Relaxed structures from a DFT study of SiN(CH3)2 adsorbed on Si-terminated TiSi(210) (axes b < c < a)

They can include metastable forms and reference structures, such as a clean host or a free molecule. Learned potentials proposed many of the starting structures, and made any amorphous part.

A slab (C2H6NSi33Ti32), relaxed in rev-vdW-DF2 with the first 36 atoms held:
74
Lattice="10.9641 0 0 -4.5495 8.8918 0 0 0 25" pbc="T T F"
Si -0.157 1.901 6
Si 4.657 3.206 6
Si -2.432 6.347 6
Si 2.382 7.652 6
Ti 2.087 3.151 6.142
Ti 6.984 4.295 6.142
Ti -0.188 7.597 6.142
Ti 4.709 8.741 6.142
Ti 1.447 0.019 6.636
Ti 6.344 1.162 6.636
Ti -0.828 4.465 6.636
Ti 4.069 5.608 6.636
Si 3.774 1.107 6.778
Si 8.588 2.413 6.778
Si 1.499 5.553 6.778
Si 6.313 6.859 6.778
Si 8.401 0.67 8.426
Si 2.251 1.975 8.426
Si 6.126 5.116 8.426
Si -0.024 6.421 8.426
Ti -0.319 1.92 8.568
Ti 4.578 3.064 8.568
Ti -2.594 6.366 8.568
Ti 2.303 7.51 8.568
Ti 7.73 3.234 9.062
Ti 1.663 4.377 9.062
Ti 5.455 7.68 9.062
Ti -0.612 8.823 9.062
Si 6.182 1.181 9.204
Si -0.907 4.322 9.204
Si 3.907 5.627 9.204
Si -3.182 8.768 9.204
Si -0.155 0.744 10.852
Si 3.72 3.885 10.852
Si -2.43 5.19 10.852
Si 1.445 8.331 10.852
Ti 8.234 0.693 11.034
Ti 2.181 1.816 11.038
Ti 5.956 5.141 11.035
Ti -0.101 6.267 11.041
Ti 5.313 1.996 11.513
Ti -0.754 3.142 11.498
Ti 3.037 6.454 11.504
Ti -3.016 7.59 11.509
Si 7.617 3.132 11.62
Si 1.524 4.341 11.618
Si 5.349 7.578 11.624
Si -0.758 8.796 11.662
Ti -0.207 0.616 13.348
Ti -2.474 5.061 13.348
Ti 1.335 8.296 13.337
Ti 3.573 3.904 13.387
Si 1.309 2.702 13.456
Si 6.198 3.912 13.499
Si -0.969 7.15 13.515
Si 3.913 8.356 13.52
Ti 7.936 1.907 13.755
Ti 0.677 5.271 13.761
Ti 5.596 6.337 13.764
Ti 2.943 0.806 13.935
Si 5.385 1.762 14.202
Si -0.896 3.185 14.188
Si 2.969 6.283 14.188
Si -3.218 7.592 14.181
Si 3.754 2.727 15.675
N 2.898 1.128 16.105
H 1.031 2.14 16.293
H 0.102 8.847 16.418
H 1.019 0.432 16.801
C 1.612 1.361 16.802
C 3.678 0.141 16.888
H -1.431 8.084 16.932
H 1.796 1.672 17.847
H 3.843 0.509 17.917

A slab (C2H6NSi33Ti32), relaxed in rev-vdW-DF2 with the first 36 atoms held:
74
Lattice="10.9641 0 0 -4.5495 8.8918 0 0 0 25" pbc="T T F"
Si -0.157 1.901 6
Si 4.657 3.206 6
Si -2.432 6.347 6
Si 2.382 7.652 6
Ti 2.087 3.151 6.142
Ti 6.984 4.295 6.142
Ti -0.188 7.597 6.142
Ti 4.709 8.741 6.142
Ti 1.447 0.019 6.636
Ti 6.344 1.162 6.636
Ti -0.828 4.465 6.636
Ti 4.069 5.608 6.636
Si 3.774 1.107 6.778
Si 8.588 2.413 6.778
Si 1.499 5.553 6.778
Si 6.313 6.859 6.778
Si 8.401 0.67 8.426
Si 2.251 1.975 8.426
Si 6.126 5.116 8.426
Si -0.024 6.421 8.426
Ti -0.319 1.92 8.568
Ti 4.578 3.064 8.568
Ti -2.594 6.366 8.568
Ti 2.303 7.51 8.568
Ti 7.73 3.234 9.062
Ti 1.663 4.377 9.062
Ti 5.455 7.68 9.062
Ti -0.612 8.823 9.062
Si 6.182 1.181 9.204
Si -0.907 4.322 9.204
Si 3.907 5.627 9.204
Si -3.182 8.768 9.204
Si -0.155 0.744 10.852
Si 3.72 3.885 10.852
Si -2.43 5.19 10.852
Si 1.445 8.331 10.852
Ti 8.232 0.695 11.038
Ti 2.171 1.826 11.04
Ti 5.956 5.142 11.031
Ti -0.107 6.261 11.038
Ti 5.318 1.996 11.515
Ti -0.744 3.148 11.512
Ti 3.046 6.446 11.514
Ti -3.018 7.588 11.506
Si 7.622 3.128 11.622
Si 5.352 7.579 11.619
Si -0.753 8.794 11.613
Si 1.519 4.359 11.66
Ti -0.175 0.593 13.344
Ti 1.329 8.368 13.347
Ti 3.611 3.903 13.351
Ti -2.48 5.069 13.376
Si 1.354 2.707 13.497
Si 6.18 3.909 13.508
Si -0.953 7.176 13.468
Si 3.924 8.36 13.519
Ti 2.951 0.809 13.762
Ti 7.843 1.883 13.763
Ti 5.61 6.348 13.761
Ti 0.679 5.266 13.941
Si 5.236 1.83 14.203
Si -0.896 3.029 14.179
Si 3.009 6.278 14.177
Si -3.19 7.639 14.178
Si -1.379 4.842 15.645
N 0.333 5.358 16.127
H -0.262 7.399 16.281
H 1.097 3.397 16.454
C 0.369 6.673 16.811
H 1.404 7.053 16.816
C 1.126 4.39 16.92
H 2.173 4.731 16.963
H 0.729 4.318 17.948
H 0.014 6.575 17.853

A slab (C2H6NSi33Ti32), relaxed in rev-vdW-DF2 with the first 36 atoms held:
74
Lattice="10.9641 0 0 -4.5495 8.8918 0 0 0 25" pbc="T T F"
Si -0.157 1.901 6
Si 4.657 3.206 6
Si -2.432 6.347 6
Si 2.382 7.652 6
Ti 2.087 3.151 6.142
Ti 6.984 4.295 6.142
Ti -0.188 7.597 6.142
Ti 4.709 8.741 6.142
Ti 1.447 0.019 6.636
Ti 6.344 1.162 6.636
Ti -0.828 4.465 6.636
Ti 4.069 5.608 6.636
Si 3.774 1.107 6.778
Si 8.588 2.413 6.778
Si 1.499 5.553 6.778
Si 6.313 6.859 6.778
Si 8.401 0.67 8.426
Si 2.251 1.975 8.426
Si 6.126 5.116 8.426
Si -0.024 6.421 8.426
Ti -0.319 1.92 8.568
Ti 4.578 3.064 8.568
Ti -2.594 6.366 8.568
Ti 2.303 7.51 8.568
Ti 7.73 3.234 9.062
Ti 1.663 4.377 9.062
Ti 5.455 7.68 9.062
Ti -0.612 8.823 9.062
Si 6.182 1.181 9.204
Si -0.907 4.322 9.204
Si 3.907 5.627 9.204
Si -3.182 8.768 9.204
Si -0.155 0.744 10.852
Si 3.72 3.885 10.852
Si -2.43 5.19 10.852
Si 1.445 8.331 10.852
Ti 8.235 0.675 11.048
Ti 2.171 1.83 11.034
Ti 5.96 5.18 10.999
Ti -0.109 6.274 11.035
Ti 5.326 1.985 11.511
Ti -0.729 3.132 11.488
Ti 3.052 6.458 11.515
Ti -3.02 7.591 11.509
Si 7.661 3.107 11.621
Si 1.513 4.357 11.61
Si -0.759 8.796 11.626
Si 5.359 7.578 11.717
Si 6.041 3.906 13.2
Ti 3.522 3.943 13.339
Ti -0.211 0.661 13.366
Ti -2.533 5.081 13.36
Ti 1.313 8.399 13.358
Si 1.303 2.731 13.509
Si -0.968 7.182 13.524
Si 3.907 8.404 13.579
Ti 2.924 0.835 13.762
Ti 0.661 5.277 13.762
Ti 7.822 1.992 13.897
Ti 5.621 6.244 14.014
Si 5.204 1.869 14.214
Si -0.906 3.198 14.165
Si 2.923 6.33 14.18
Si -3.207 7.682 14.151
Si 7.07 4.207 15.329
H 4.137 3.926 16.013
N 5.762 5.303 16.094
C 4.601 4.634 16.715
H 7.309 6.621 16.748
H 3.847 5.384 17.003
C 6.356 6.213 17.11
H 5.665 7.05 17.296
H 4.915 4.071 17.614
H 6.529 5.675 18.059

A slab (C2H6NSi33Ti32), relaxed in rev-vdW-DF2 with the first 36 atoms held:
74
Lattice="10.9641 0 0 -4.5495 8.8918 0 0 0 25" pbc="T T F"
Si -0.157 1.901 6
Si 4.657 3.206 6
Si -2.432 6.347 6
Si 2.382 7.652 6
Ti 2.087 3.151 6.142
Ti 6.984 4.295 6.142
Ti -0.188 7.597 6.142
Ti 4.709 8.741 6.142
Ti 1.447 0.019 6.636
Ti 6.344 1.162 6.636
Ti -0.828 4.465 6.636
Ti 4.069 5.608 6.636
Si 3.774 1.107 6.778
Si 8.588 2.413 6.778
Si 1.499 5.553 6.778
Si 6.313 6.859 6.778
Si 8.401 0.67 8.426
Si 2.251 1.975 8.426
Si 6.126 5.116 8.426
Si -0.024 6.421 8.426
Ti -0.319 1.92 8.568
Ti 4.578 3.064 8.568
Ti -2.594 6.366 8.568
Ti 2.303 7.51 8.568
Ti 7.73 3.234 9.062
Ti 1.663 4.377 9.062
Ti 5.455 7.68 9.062
Ti -0.612 8.823 9.062
Si 6.182 1.181 9.204
Si -0.907 4.322 9.204
Si 3.907 5.627 9.204
Si -3.182 8.768 9.204
Si -0.155 0.744 10.852
Si 3.72 3.885 10.852
Si -2.43 5.19 10.852
Si 1.445 8.331 10.852
Ti 8.231 0.696 11.034
Ti 2.17 1.815 11.033
Ti 5.949 5.13 11.036
Ti -0.105 6.268 11.041
Ti 5.323 2.001 11.517
Ti -0.751 3.14 11.509
Ti 3.05 6.44 11.534
Ti -3.015 7.595 11.506
Si 7.622 3.134 11.622
Si 1.509 4.349 11.617
Si 5.352 7.575 11.633
Si -0.749 8.792 11.624
Ti 3.545 3.873 13.336
Ti -0.213 0.632 13.352
Ti -2.487 5.079 13.357
Ti 1.319 8.379 13.366
Si 1.283 2.706 13.512
Si 6.192 3.925 13.506
Si -0.954 7.171 13.518
Si 3.909 8.377 13.511
Ti 2.944 0.836 13.754
Ti 7.853 1.905 13.77
Ti 0.663 5.25 13.777
Ti 5.632 6.399 13.815
Si 5.239 1.848 14.197
Si -0.949 3.178 14.192
Si 2.937 6.291 14.207
Si -3.176 7.656 14.199
Si 4.6 4.935 15.465
H 2.867 3.003 16.612
N 4.364 4.407 17.076
C 3.437 3.36 17.48
H 5.824 5.739 17.804
H 3.976 2.502 17.923
H 2.725 3.743 18.233
C 5.147 4.958 18.176
H 5.754 4.171 18.66
H 4.486 5.4 18.943
